Relaxed surfaces of MgHf5N6 (C2/m)

Miller indices refer to the conventional cell with roughly a = 5.5 Å, b = 9.5 Å, c = 5.5 Å, beta = 109.6°. A slab's termination, or an adsorbate's site, needn't be the most stable one. Unless it was free, the lattice is the bulk crystal's, which may come from another functional.

A (131) slab (25 Hf, 5 Mg and 30 N atoms), relaxed in PBEsol:
60
Lattice="7.079 0 0 2.8388 8.4966 0 0 0 23.9993" pbc="T T F"
N 4.229 5.662 7.445
N 2.849 1.422 7.499
Mg 7.783 2.126 7.509
N 5.627 2.841 7.51
N 8.49 4.262 7.502
N 7.089 7.09 7.485
N 2.84 8.493 7.478
Hf 4.969 0.707 7.643
Hf 3.52 3.548 7.606
Hf 6.363 4.964 7.636
Hf 9.207 6.381 7.636
Hf 4.939 7.795 7.641
N 4.923 0.68 9.746
N 3.54 3.539 9.741
N 6.384 4.999 9.733
N 9.182 6.388 9.734
Hf 7.07 0.042 9.768
Hf 2.806 1.419 9.776
N 7.781 2.122 9.763
Hf 5.687 2.819 9.793
Hf 8.468 4.224 9.785
Hf 4.262 5.668 9.766
Mg 7.085 7.09 9.781
N 4.986 7.783 9.76
Hf 6.344 4.96 11.943
N 0.007 0.007 12.04
Hf 4.962 0.714 11.973
N 2.852 1.461 12.001
N 5.633 2.853 11.997
Mg 3.539 3.543 12
N 1.445 4.232 12.002
N 4.225 5.625 11.998
Hf 9.194 6.371 12.027
N 7.071 7.079 11.96
Hf 4.958 7.791 12
Hf 0.733 2.126 12.056
Hf 2.815 1.418 14.233
Hf 5.688 2.862 14.214
Hf 8.469 4.266 14.206
N 6.375 4.964 14.236
Hf 4.271 5.667 14.223
Hf 7.087 7.044 14.231
N 4.93 7.799 14.24
Mg 9.911 8.493 14.219
N 4.974 0.697 14.265
N 7.772 2.087 14.267
N 3.538 3.547 14.258
N 2.154 6.406 14.253
Hf 4.949 0.704 16.363
Hf 0.714 2.121 16.364
Hf 3.557 3.538 16.393
Hf 9.187 6.379 16.356
Hf 4.977 7.787 16.358
N 5.667 2.824 16.497
N 1.451 4.245 16.489
Mg 6.373 4.96 16.49
N 4.228 5.663 16.5
N 7.076 7.09 16.521
N 9.907 8.493 16.514
N 2.848 1.424 16.554

A (10-1) slab (25 Hf, 5 Mg and 30 N atoms), relaxed in PBEsol:
60
Lattice="6.3239 0 0 0 9.5045 0 0 0 24.0342" pbc="T T F"
N 3.166 0 7.428
N 0.001 0 7.523
N 0.028 3.162 7.519
N 3.136 3.163 7.537
Mg 4.749 4.752 7.533
N 0.028 6.343 7.519
N 3.136 6.342 7.537
Hf 1.58 4.752 7.614
Hf 1.59 1.557 7.663
Hf 4.738 1.562 7.658
Hf 1.59 7.947 7.663
Hf 4.738 7.943 7.658
N 1.574 4.752 9.745
N 4.753 4.752 9.739
Mg 0.005 0 9.802
Hf 3.18 0 9.766
N 1.568 1.575 9.764
N 4.77 1.566 9.772
Hf 3.19 3.214 9.817
Hf 6.297 3.183 9.804
Hf 3.19 6.29 9.817
Hf 6.297 6.322 9.804
N 1.568 7.929 9.764
N 4.77 7.939 9.772
N 0.013 0 11.96
Hf 4.741 1.549 12.017
Hf 1.579 1.565 12.017
N 0.026 3.195 12.025
N 3.133 3.195 12.009
Mg 1.579 4.752 12.017
Hf 4.741 4.752 12.017
N 0.026 6.309 12.025
N 3.133 6.309 12.009
Hf 1.579 7.939 12.017
Hf 4.741 7.956 12.017
N 3.146 0 12.074
Mg 3.154 0 14.232
Hf 3.186 3.183 14.23
Hf 6.292 3.214 14.217
Hf 3.186 6.322 14.23
Hf 6.292 6.29 14.217
Hf 6.302 0 14.268
N 1.59 1.575 14.27
N 4.713 1.566 14.262
N 1.585 4.752 14.289
N 4.73 4.752 14.295
N 1.59 7.929 14.27
N 4.713 7.939 14.262
Hf 1.568 1.557 16.371
Hf 4.744 1.562 16.376
Hf 1.578 4.752 16.42
Hf 1.568 7.947 16.371
Hf 4.744 7.943 16.376
N 3.157 0 16.511
N 0.022 3.163 16.497
N 3.13 3.162 16.515
Mg 4.734 4.752 16.501
N 0.022 6.342 16.497
N 3.13 6.343 16.515
N 6.316 0 16.606
